Relaxed structures from a DFT study of these cases:
- the reaction O-H* + Mo(NtBu)2(NMe2)2 → O-Mo(NtBu)(NHtBu)(NMe2)2* (Mo(NtBu)2(NMe2)2 = bis(tert-butylimido)bis(dimethylamido)molybdenum) on amorphous Al2O3 with 7.2 OH per nm²
- the reaction O-H* + Mo(NtBu)2(NMe2)2 → O-Mo(NtBu)2(NMe2)* + HNMe2 (Mo(NtBu)2(NMe2)2 = bis(tert-butylimido)bis(dimethylamido)molybdenum) on amorphous Al2O3 with 7.2 OH per nm²
- bis(tert-butylimido)bis(dimethylamido)molybdenum adsorbed on amorphous Al2O3 with 7.2 OH per nm²

They can include metastable forms and reference structures, such as a clean host or a free molecule. Learned potentials proposed many of the starting structures, and made any amorphous part.

A slab (Al72C10H51MoN3O122), relaxed in r2SCAN+rVV10 with the first 104 atoms held:
259
Lattice="14.9465 0 0 -0.4733 14.8365 0 0 0 35" pbc="T T F"
H 10.179 3.767 6
H 2.469 11.185 6
H 1.038 0.044 6.198
H 8.275 7.462 6.198
H 3.041 3.541 6.731
H 10.277 10.959 6.731
O 0.355 0.411 6.761
O 10.582 3.503 6.828
O 7.592 7.829 6.761
O 2.872 10.921 6.828
H 12.92 3.476 7.071
H 5.21 10.894 7.071
O 3.419 3.941 7.52
O 10.655 11.36 7.52
H 5.532 0.909 7.611
H 12.769 8.327 7.611
O 12.959 4.206 7.703
H 6.51 6.627 7.696
O 5.249 11.624 7.703
H 13.746 14.045 7.696
O 0.908 3.279 7.923
O 9.609 5.759 7.856
O 8.144 10.697 7.923
O 1.899 13.177 7.856
O 2.869 1.349 8.008
O 5.553 1.782 8.013
O 10.106 8.767 8.008
O 12.79 9.2 8.013
O 9.796 0.95 8.106
Al 0.861 1.464 8.097
Al 9.611 2.621 8.104
O 7.967 3.343 8.13
Al 11.228 4.802 8.081
O 2.086 8.368 8.106
Al 8.097 8.882 8.097
Al 1.901 10.039 8.104
O 0.257 10.761 8.13
Al 3.518 12.22 8.081
O 6.422 5.827 8.281
O 13.659 13.245 8.281
Al 8.092 5.105 8.485
Al 0.382 12.523 8.485
Al 4.02 2.601 8.626
O 11.853 6.381 8.639
Al 11.257 10.019 8.626
O 4.143 13.8 8.639
O 14.058 1.818 8.656
O 6.348 9.236 8.656
Al 2.06 4.405 8.78
Al 10.14 7.227 8.85
Al 9.296 11.824 8.78
Al 2.43 14.646 8.85
Al 14.329 3.702 8.858
Al 6.62 11.12 8.858
O 3.364 5.818 9.201
O 10.6 13.236 9.201
Al 6.812 2.434 9.336
O 10.482 3.667 9.326
Al 14.048 9.853 9.336
O 2.772 11.086 9.326
Al 10.332 0.011 9.432
O 1.192 0.202 9.424
Al 2.622 7.429 9.432
O 8.428 7.62 9.424
O 5.396 3.583 9.509
O 0.506 5.039 9.528
Al 5.085 5.312 9.5
O 12.633 11.001 9.509
O 7.743 12.458 9.528
Al 12.322 12.73 9.5
O 2.82 3.28 9.972
O 10.057 10.698 9.972
Al 12.64 7.015 10.114
Al 4.93 14.433 10.114
O 6.635 0.832 10.174
Al 13.199 1.684 10.16
O 8.344 5.219 10.245
O 13.872 8.251 10.174
Al 5.489 9.102 10.16
O 0.634 12.638 10.245
O 11.574 0.961 10.329
O 3.864 8.38 10.329
O 13.266 3.426 10.36
O 5.556 10.844 10.36
O 3.74 0.205 10.503
O 10.977 7.623 10.503
O 8.234 2.634 10.619
O 0.524 10.052 10.619
Al 7.493 6.852 10.739
O 1.411 7.275 10.674
Al -0.216 14.27 10.739
O 8.648 14.694 10.674
Al 9.451 3.925 10.782
Al 1.741 11.344 10.782
O 5.783 6.028 10.955
O 13.02 13.446 10.955
O 13.334 5.786 11.122
O 5.624 13.205 11.122
Al 0.322 5.853 11.183
Al 7.559 13.271 11.183
O 14.385 0.993 11.252
O 6.675 8.411 11.252
Al 7.978 1.094 11.604
Al 0.268 8.512 11.604
Al 2.656 3.544 11.641
Al 9.882 10.975 11.644
Al 12.517 4.331 11.693
Al 4.811 11.735 11.727
O 10.716 4.443 11.952
O 2.999 11.887 11.961
Al 2.925 0.402 12.077
Al 11.055 0.913 12.09
Al 10.186 7.832 12.093
Al 3.343 8.358 12.084
O 1.112 4.373 12.171
O 8.635 6.924 12.19
O 8.357 11.803 12.22
O 0.897 14.344 12.21
O 3.988 4.35 12.499
O 11.234 11.75 12.498
O 9.552 1.697 12.57
O 2.798 2.085 12.563
O 0.152 6.918 12.626
O 1.839 9.127 12.569
O 4.651 9.501 12.639
O 10.05 9.525 12.592
O 7.378 14.347 12.618
O 6.609 1.708 12.738
O 12.379 2.023 12.688
Al 5.189 5.761 12.696
Al 12.407 13.161 12.68
O 13.89 9.115 12.777
Al 13.971 1.228 12.902
Al 6.232 8.666 12.896
O 3.747 6.949 13.074
O 10.945 14.327 13.072
O 11.41 7.208 13.161
O 3.637 14.596 13.189
O 6.641 4.76 13.318
O 13.879 12.184 13.314
O 12.72 4.493 13.502
O 6.263 7.071 13.533
O 13.446 14.472 13.52
O 4.994 11.99 13.554
Al 5.408 0.788 13.739
Al 7.847 6.27 13.685
Al 0.085 13.688 13.694
Al 6.641 3.102 13.825
Al 0.679 3.864 13.845
Al 10.841 4.812 13.803
Al 12.676 8.209 13.787
Al 13.888 10.532 13.834
Al 3.148 12.31 13.826
O 6.756 9.951 13.941
Al 7.904 11.27 13.915
O 14.549 2.465 13.997
Al 10.89 10.82 14.035
Al 3.686 3.479 14.055
Al 9.476 2.034 14.315
O 9.111 5.102 14.288
Al 0.359 6.894 14.332
Al 1.778 9.496 14.312
Al 7.566 14.298 14.32
O 1.406 12.608 14.352
O 5.045 2.447 14.502
Al 12.558 2.765 14.479
O 10.802 3.138 14.549
O 12.303 9.875 14.495
Al 4.868 10.241 14.469
O 3.099 10.602 14.537
H 8.687 4.221 14.631
H 0.994 11.694 14.679
O 8.056 2.879 14.804
O 2.064 3.182 14.754
O 0.112 5.211 14.794
O 0.374 10.373 14.8
O 9.279 10.521 14.82
O 7.335 12.639 14.849
O 1.235 0.053 14.911
O 9.498 0.32 14.885
O 4.036 5.11 14.901
O 13.637 7.218 14.924
O 8.665 7.413 14.857
O 1.812 7.773 14.879
O 11.179 12.48 14.908
Al 10.735 14.375 14.946
O 5.909 14.682 14.889
Al 3.541 7.018 14.959
Al 13.18 5.431 15.069
O 12.325 1.073 15.204
O 4.664 8.536 15.183
Al 5.444 12.925 15.213
O 11.405 5.725 15.3
O 3.649 13.216 15.387
Al 1.444 1.688 15.541
Al 8.787 8.986 15.631
Al 2.113 14.001 15.815
O 13.125 3.79 15.93
H 4.142 5.064 15.869
Al 9.915 6.507 15.857
H 5.336 8.352 15.859
H 11.227 12.399 15.876
O 5.382 11.191 15.956
H 12.765 0.929 16.051
O 2.971 0.973 16.266
H 13.928 3.393 16.334
O 10.333 8.277 16.337
H 3.811 1.391 16.456
O 0.266 2.17 16.739
O 3.583 6.629 16.691
O 7.484 9.092 16.717
O 10.787 14.039 16.703
H 10.832 8.542 17.109
H 7.782 0.041 17.242
O 9.257 5.797 17.272
H 3.338 7.29 17.337
H 7.323 9.836 17.311
O 1.467 13.324 17.267
H 10.378 14.66 17.305
H 5.473 0.592 17.434
H 7.86 13.201 17.431
H 9.438 4.879 17.465
H 2.308 9.44 17.483
H 1.466 11.002 17.511
H 0.606 13.629 17.554
H 0.529 2.192 17.659
N 5.774 13.503 17.655
Mo 5.38 11.566 17.848
C 7.163 13.949 17.807
H 3.82 14.208 18.011
C 1.785 10.159 18.121
C 4.85 14.55 18.074
H 0.908 9.666 18.548
N 3.857 11.277 18.62
H 9.189 9.842 18.795
N 6.721 10.879 18.759
H 7.387 14.149 18.861
H 5.534 0.012 19.107
H 7.253 8.256 19.064
C 2.717 10.641 19.239
H 3.707 8.724 19.462
H 1.733 12.538 19.508
H 9.172 11.438 19.572
C 8.888 10.39 19.69
C 7.373 10.259 19.896
C 6.988 8.779 19.984
C 3.185 9.454 20.084
C 2.02 11.683 20.118
H 5.916 8.676 20.153
H 2.324 8.965 20.543
H 9.422 9.974 20.546
H 1.128 11.244 20.571
H 7.516 8.312 20.818
H 3.861 9.781 20.875
H 2.689 12.014 20.915
H 7.235 12.056 21.102
C 6.947 11.005 21.163
H 5.864 10.951 21.286
H 7.423 10.564 22.042

A slab (Al72C10H51MoN3O122), relaxed in r2SCAN+rVV10 with the first 104 atoms held:
259
Lattice="14.9465 0 0 -0.4733 14.8365 0 0 0 35" pbc="T T F"
H 10.179 3.767 6
H 2.469 11.185 6
H 1.038 0.044 6.198
H 8.275 7.462 6.198
H 3.041 3.541 6.731
H 10.277 10.959 6.731
O 0.355 0.411 6.761
O 10.582 3.503 6.828
O 7.592 7.829 6.761
O 2.872 10.921 6.828
H 12.92 3.476 7.071
H 5.21 10.894 7.071
O 3.419 3.941 7.52
O 10.655 11.36 7.52
H 5.532 0.909 7.611
H 12.769 8.327 7.611
O 12.959 4.206 7.703
H 6.51 6.627 7.696
O 5.249 11.624 7.703
H 13.746 14.045 7.696
O 0.908 3.279 7.923
O 9.609 5.759 7.856
O 8.144 10.697 7.923
O 1.899 13.177 7.856
O 2.869 1.349 8.008
O 5.553 1.782 8.013
O 10.106 8.767 8.008
O 12.79 9.2 8.013
O 9.796 0.95 8.106
Al 0.861 1.464 8.097
Al 9.611 2.621 8.104
O 7.967 3.343 8.13
Al 11.228 4.802 8.081
O 2.086 8.368 8.106
Al 8.097 8.882 8.097
Al 1.901 10.039 8.104
O 0.257 10.761 8.13
Al 3.518 12.22 8.081
O 6.422 5.827 8.281
O 13.659 13.245 8.281
Al 8.092 5.105 8.485
Al 0.382 12.523 8.485
Al 4.02 2.601 8.626
O 11.853 6.381 8.639
Al 11.257 10.019 8.626
O 4.143 13.8 8.639
O 14.058 1.818 8.656
O 6.348 9.236 8.656
Al 2.06 4.405 8.78
Al 10.14 7.227 8.85
Al 9.296 11.824 8.78
Al 2.43 14.646 8.85
Al 14.329 3.702 8.858
Al 6.62 11.12 8.858
O 3.364 5.818 9.201
O 10.6 13.236 9.201
Al 6.812 2.434 9.336
O 10.482 3.667 9.326
Al 14.048 9.853 9.336
O 2.772 11.086 9.326
Al 10.332 0.011 9.432
O 1.192 0.202 9.424
Al 2.622 7.429 9.432
O 8.428 7.62 9.424
O 5.396 3.583 9.509
O 0.506 5.039 9.528
Al 5.085 5.312 9.5
O 12.633 11.001 9.509
O 7.743 12.458 9.528
Al 12.322 12.73 9.5
O 2.82 3.28 9.972
O 10.057 10.698 9.972
Al 12.64 7.015 10.114
Al 4.93 14.433 10.114
O 6.635 0.832 10.174
Al 13.199 1.684 10.16
O 8.344 5.219 10.245
O 13.872 8.251 10.174
Al 5.489 9.102 10.16
O 0.634 12.638 10.245
O 11.574 0.961 10.329
O 3.864 8.38 10.329
O 13.266 3.426 10.36
O 5.556 10.844 10.36
O 3.74 0.205 10.503
O 10.977 7.623 10.503
O 8.234 2.634 10.619
O 0.524 10.052 10.619
Al 7.493 6.852 10.739
O 1.411 7.275 10.674
Al -0.216 14.27 10.739
O 8.648 14.694 10.674
Al 9.451 3.925 10.782
Al 1.741 11.344 10.782
O 5.783 6.028 10.955
O 13.02 13.446 10.955
O 13.334 5.786 11.122
O 5.624 13.205 11.122
Al 0.322 5.853 11.183
Al 7.559 13.271 11.183
O 14.385 0.993 11.252
O 6.675 8.411 11.252
Al 7.978 1.094 11.604
Al 0.268 8.512 11.604
Al 2.649 3.527 11.645
Al 12.506 4.328 11.7
Al 9.892 10.948 11.656
Al 4.816 11.752 11.706
O 3.012 11.895 11.938
O 10.705 4.455 11.953
Al 2.931 0.382 12.083
Al 11.043 0.927 12.081
Al 10.159 7.816 12.079
Al 3.376 8.344 12.101
O 1.117 4.364 12.196
O 8.61 6.897 12.197
O 8.36 11.822 12.165
O 0.901 14.348 12.206
O 3.979 4.322 12.508
O 11.229 11.762 12.53
O 9.542 1.708 12.566
O 2.826 2.067 12.579
O 0.138 6.927 12.62
O 1.868 9.125 12.564
O 9.965 9.486 12.573
O 7.389 14.339 12.624
O 6.58 1.654 12.744
O 12.357 2.06 12.655
Al 5.165 5.731 12.679
O 4.731 9.433 12.734
Al 12.426 13.187 12.692
O 13.886 9.136 12.777
Al 13.946 1.254 12.895
Al 6.321 8.624 12.921
O 3.71 6.906 13.066
O 10.963 14.353 13.072
O 11.389 7.232 13.164
O 3.621 14.503 13.2
O 6.6 4.711 13.311
O 13.901 12.208 13.319
O 12.677 4.534 13.518
O 6.22 7.021 13.52
O 5.045 11.9 13.5
O 13.47 14.501 13.531
Al 7.795 6.198 13.668
Al 0.112 13.721 13.71
Al 5.4 0.716 13.78
Al 6.604 3.052 13.825
Al 10.8 4.82 13.817
Al 12.651 8.246 13.773
Al 13.909 10.553 13.835
Al 7.939 11.342 13.845
Al 3.236 12.411 13.794
Al 0.671 3.857 13.879
O 14.475 2.523 13.969
O 7.18 9.731 13.97
Al 3.658 3.416 14.051
Al 10.955 10.966 14.123
Al 9.463 2.041 14.312
O 9.068 5.064 14.265
Al 0.322 6.9 14.325
Al 1.771 9.502 14.304
O 1.453 12.641 14.342
Al 7.557 14.304 14.331
O 5.018 2.395 14.501
Al 12.559 2.808 14.465
O 12.315 9.918 14.515
Al 4.748 10.233 14.468
O 3.046 10.661 14.524
O 10.792 3.142 14.554
H 8.649 4.187 14.619
H 1.068 11.734 14.646
O 8.025 2.853 14.801
O 2.038 3.118 14.79
O 0.088 5.222 14.802
O 8.534 7.371 14.845
O 0.375 10.373 14.813
O 9.338 10.704 14.791
O 1.305 0.052 14.934
O 9.506 0.332 14.874
O 3.944 5.069 14.92
Al 3.486 6.979 14.93
O 13.602 7.24 14.916
O 1.77 7.77 14.878
O 7.392 12.643 14.857
O 11.346 12.592 14.948
O 5.915 14.651 14.932
Al 10.756 14.443 14.951
Al 13.13 5.465 15.075
O 12.358 1.117 15.181
O 4.56 8.516 15.177
Al 8.585 9.095 15.22
O 11.34 5.77 15.317
O 3.711 13.175 15.415
Al 5.525 12.873 15.47
Al 1.508 1.639 15.657
Al 9.892 6.664 15.84
O 5.545 11.05 15.824
O 13.088 3.832 15.947
H 3.961 5.024 15.893
H 11.504 12.532 15.904
Al 2.14 13.912 15.864
H 12.908 0.936 15.953
H 4.78 8.488 16.119
O 10.193 8.465 16.081
O 2.985 0.862 16.402
H 13.887 3.452 16.362
H 10.906 8.927 16.522
O 3.53 6.682 16.702
O 7.482 9.271 16.66
O 10.798 14.152 16.715
O 0.282 2.167 16.776
H 3.721 1.212 16.904
H 2.844 7.085 17.232
H 8.02 13.626 17.202
H 10.984 0.033 17.281
O 9.235 6.144 17.343
H 7.755 8.641 17.339
H 1.328 12.285 17.35
O 1.432 13.234 17.281
H 7.326 0.111 17.418
N 5.997 13.016 17.42
H 10.213 10.665 17.475
H 0.224 1.726 17.625
Mo 6.493 10.924 17.617
H 9.394 5.264 17.68
C 7.113 13.928 17.727
H 10.202 12.366 17.944
H 3.972 12.795 18.021
H 4.58 14.46 18.03
C 4.839 13.414 18.242
C 10.283 11.347 18.324
N 5.245 10.169 18.567
N 7.888 11.095 18.66
H 11.26 11.228 18.799
H 7.321 13.93 18.801
H 5.052 7.56 18.886
H 2.94 8.962 18.971
H 9.335 8.87 19.073
C 9.163 11.032 19.32
H 5.077 13.34 19.309
H 6.505 8.108 19.747
C 5.413 8.092 19.768
C 3.328 9.497 19.839
C 4.86 9.521 19.803
H 2.93 10.513 19.822
C 9.342 9.611 19.877
H 9.079 13.063 20.077
H 10.301 9.535 20.393
C 9.179 12.05 20.467
H 8.548 9.366 20.583
H 5.093 7.547 20.659
H 2.978 8.999 20.746
H 6.497 10.35 20.946
C 5.41 10.289 21.004
H 5.009 11.304 21.026
H 10.126 11.981 21.006
H 8.363 11.861 21.165
H 5.133 9.786 21.933

A slab (Al72C12H58MoN4O122), relaxed in r2SCAN+rVV10 with the first 104 atoms held:
269
Lattice="14.9465 0 0 -0.4733 14.8365 0 0 0 35" pbc="T T F"
H 10.179 3.767 6
H 2.469 11.185 6
H 1.038 0.044 6.198
H 8.275 7.462 6.198
H 3.041 3.541 6.731
H 10.277 10.959 6.731
O 0.355 0.411 6.761
O 10.582 3.503 6.828
O 7.592 7.829 6.761
O 2.872 10.921 6.828
H 12.92 3.476 7.071
H 5.21 10.894 7.071
O 3.419 3.941 7.52
O 10.655 11.36 7.52
H 5.532 0.909 7.611
H 12.769 8.327 7.611
O 12.959 4.206 7.703
H 6.51 6.627 7.696
O 5.249 11.624 7.703
H 13.746 14.045 7.696
O 0.908 3.279 7.923
O 9.609 5.759 7.856
O 8.144 10.697 7.923
O 1.899 13.177 7.856
O 2.869 1.349 8.008
O 5.553 1.782 8.013
O 10.106 8.767 8.008
O 12.79 9.2 8.013
O 9.796 0.95 8.106
Al 0.861 1.464 8.097
Al 9.611 2.621 8.104
O 7.967 3.343 8.13
Al 11.228 4.802 8.081
O 2.086 8.368 8.106
Al 8.097 8.882 8.097
Al 1.901 10.039 8.104
O 0.257 10.761 8.13
Al 3.518 12.22 8.081
O 6.422 5.827 8.281
O 13.659 13.245 8.281
Al 8.092 5.105 8.485
Al 0.382 12.523 8.485
Al 4.02 2.601 8.626
O 11.853 6.381 8.639
Al 11.257 10.019 8.626
O 4.143 13.8 8.639
O 14.058 1.818 8.656
O 6.348 9.236 8.656
Al 2.06 4.405 8.78
Al 10.14 7.227 8.85
Al 9.296 11.824 8.78
Al 2.43 14.646 8.85
Al 14.329 3.702 8.858
Al 6.62 11.12 8.858
O 3.364 5.818 9.201
O 10.6 13.236 9.201
Al 6.812 2.434 9.336
O 10.482 3.667 9.326
Al 14.048 9.853 9.336
O 2.772 11.086 9.326
Al 10.332 0.011 9.432
O 1.192 0.202 9.424
Al 2.622 7.429 9.432
O 8.428 7.62 9.424
O 5.396 3.583 9.509
O 0.506 5.039 9.528
Al 5.085 5.312 9.5
O 12.633 11.001 9.509
O 7.743 12.458 9.528
Al 12.322 12.73 9.5
O 2.82 3.28 9.972
O 10.057 10.698 9.972
Al 12.64 7.015 10.114
Al 4.93 14.433 10.114
O 6.635 0.832 10.174
Al 13.199 1.684 10.16
O 8.344 5.219 10.245
O 13.872 8.251 10.174
Al 5.489 9.102 10.16
O 0.634 12.638 10.245
O 11.574 0.961 10.329
O 3.864 8.38 10.329
O 13.266 3.426 10.36
O 5.556 10.844 10.36
O 3.74 0.205 10.503
O 10.977 7.623 10.503
O 8.234 2.634 10.619
O 0.524 10.052 10.619
Al 7.493 6.852 10.739
O 1.411 7.275 10.674
Al -0.216 14.27 10.739
O 8.648 14.694 10.674
Al 9.451 3.925 10.782
Al 1.741 11.344 10.782
O 5.783 6.028 10.955
O 13.02 13.446 10.955
O 13.334 5.786 11.122
O 5.624 13.205 11.122
Al 0.322 5.853 11.183
Al 7.559 13.271 11.183
O 14.385 0.993 11.252
O 6.675 8.411 11.252
Al 7.978 1.094 11.604
Al 0.268 8.512 11.604
Al 2.65 3.532 11.644
Al 12.508 4.333 11.696
Al 9.876 10.922 11.668
Al 4.828 11.746 11.73
O 3.019 11.894 11.943
O 10.706 4.441 11.959
Al 2.926 0.391 12.075
Al 11.042 0.918 12.085
Al 10.151 7.794 12.073
Al 3.393 8.366 12.111
O 1.114 4.371 12.187
O 8.62 6.855 12.165
O 8.355 11.827 12.164
O 0.898 14.352 12.2
O 3.978 4.337 12.496
O 11.223 11.749 12.535
O 9.543 1.706 12.569
O 2.812 2.072 12.573
O 0.134 6.928 12.615
O 1.873 9.135 12.558
O 9.859 9.445 12.569
O 7.389 14.344 12.619
O 6.584 1.669 12.73
O 12.363 2.034 12.679
Al 5.168 5.746 12.694
Al 12.424 13.194 12.686
O 13.893 9.134 12.783
O 4.746 9.453 12.767
Al 13.964 1.256 12.894
Al 6.337 8.644 12.934
O 3.722 6.932 13.081
O 10.947 14.342 13.081
O 11.399 7.247 13.158
O 3.621 14.515 13.182
O 6.619 4.716 13.29
O 13.909 12.216 13.288
O 12.683 4.509 13.512
O 6.245 7.035 13.532
O 5.046 11.899 13.541
O 13.461 14.504 13.526
Al 7.813 6.184 13.636
Al 0.104 13.73 13.698
Al 5.393 0.733 13.755
Al 6.608 3.06 13.813
Al 10.801 4.771 13.819
Al 12.641 8.267 13.79
Al 13.926 10.568 13.811
Al 7.94 11.369 13.849
Al 3.224 12.415 13.795
Al 0.676 3.87 13.868
O 14.498 2.515 13.978
O 7.211 9.746 14
Al 3.678 3.453 14.053
Al 11.012 11.053 14.166
Al 9.454 2.029 14.313
O 9.074 5.053 14.289
Al 0.311 6.913 14.318
Al 1.761 9.512 14.297
O 1.435 12.659 14.345
Al 7.538 14.306 14.326
O 5.022 2.405 14.486
Al 12.566 2.782 14.477
O 12.343 9.961 14.506
O 3.023 10.679 14.522
O 10.795 3.112 14.564
H 8.645 4.171 14.633
Al 4.723 10.234 14.553
H 1.053 11.747 14.648
O 8.64 7.391 14.71
O 8.024 2.857 14.804
O 2.053 3.162 14.782
O 0.088 5.231 14.795
O 0.374 10.395 14.812
O 9.381 10.782 14.774
O 7.346 12.646 14.844
O 1.286 0.085 14.906
O 9.492 0.325 14.878
O 4.057 5.08 14.885
Al 3.491 7.018 14.946
O 13.591 7.24 14.919
O 1.75 7.789 14.867
O 5.904 14.677 14.904
O 11.45 12.64 14.959
Al 10.743 14.445 14.965
Al 13.145 5.45 15.06
Al 8.743 9.106 15.054
O 12.349 1.095 15.219
O 11.358 5.723 15.309
O 4.519 8.534 15.275
O 3.68 13.213 15.398
Al 5.5 12.896 15.456
Al 1.495 1.675 15.625
Al 9.965 6.71 15.732
O 10.42 8.482 15.81
Al 2.116 13.953 15.833
O 13.101 3.819 15.942
H 4.017 5.068 15.861
H 11.582 12.6 15.922
H 12.823 0.946 16.045
O 5.385 11.12 15.974
H 4.599 8.718 16.285
O 2.962 0.898 16.379
H 13.903 3.436 16.356
H 11.045 8.931 16.378
O 7.848 8.977 16.648
O 3.343 6.559 16.676
O 10.734 14.086 16.721
H 3.725 1.24 16.842
O 0.288 2.207 16.766
H 2.466 6.597 17.057
H 8.045 8.125 17.084
H 2.866 10.558 17.151
H 7.986 13.038 17.19
H 7.391 14.711 17.22
O 9.211 6.471 17.279
H 1.234 12.364 17.335
O 1.42 13.301 17.274
H 10.3 14.698 17.314
H 5.565 0.35 17.377
H 2.493 8.844 17.389
H 7.568 9.706 17.363
N 5.878 13.241 17.359
H 0.248 1.768 17.617
C 7.251 13.703 17.636
H 9.151 5.624 17.717
N 4.485 9.392 17.826
C 3.057 9.693 17.797
H 3.936 13.911 17.867
C 4.972 14.242 17.928
H 9.783 10.35 18.018
Mo 5.542 11.162 18.052
N 7.188 10.608 18.482
H 4.15 7.486 18.627
H 9.505 12.005 18.57
H 5.821 8.046 18.721
H 7.431 13.767 18.716
C 4.78 8.359 18.817
H 2.664 9.916 18.799
C 9.547 10.964 18.89
H 5.215 14.432 18.977
H 8.624 8.385 19.159
C 8.218 10.513 19.515
N 4.791 11.668 19.544
H 10.354 10.856 19.617
H 2.732 13.475 19.671
H 4.62 8.706 19.847
H 2.09 11.844 19.755
C 8.331 9.052 19.972
C 2.653 12.596 20.307
H 7.381 8.709 20.386
H 7.751 12.424 20.428
C 7.88 11.382 20.72
C 4.03 12.059 20.709
H 9.093 8.976 20.75
H 4.918 14.039 20.918
H 3.262 10.06 21.087
H 6.954 11.039 21.18
H 2.088 12.862 21.203
H 8.681 11.322 21.458
C 4.786 13.132 21.506
C 3.853 10.818 21.599
H 5.765 12.775 21.821
H 4.819 10.386 21.862
H 4.209 13.388 22.397
H 3.335 11.1 22.518
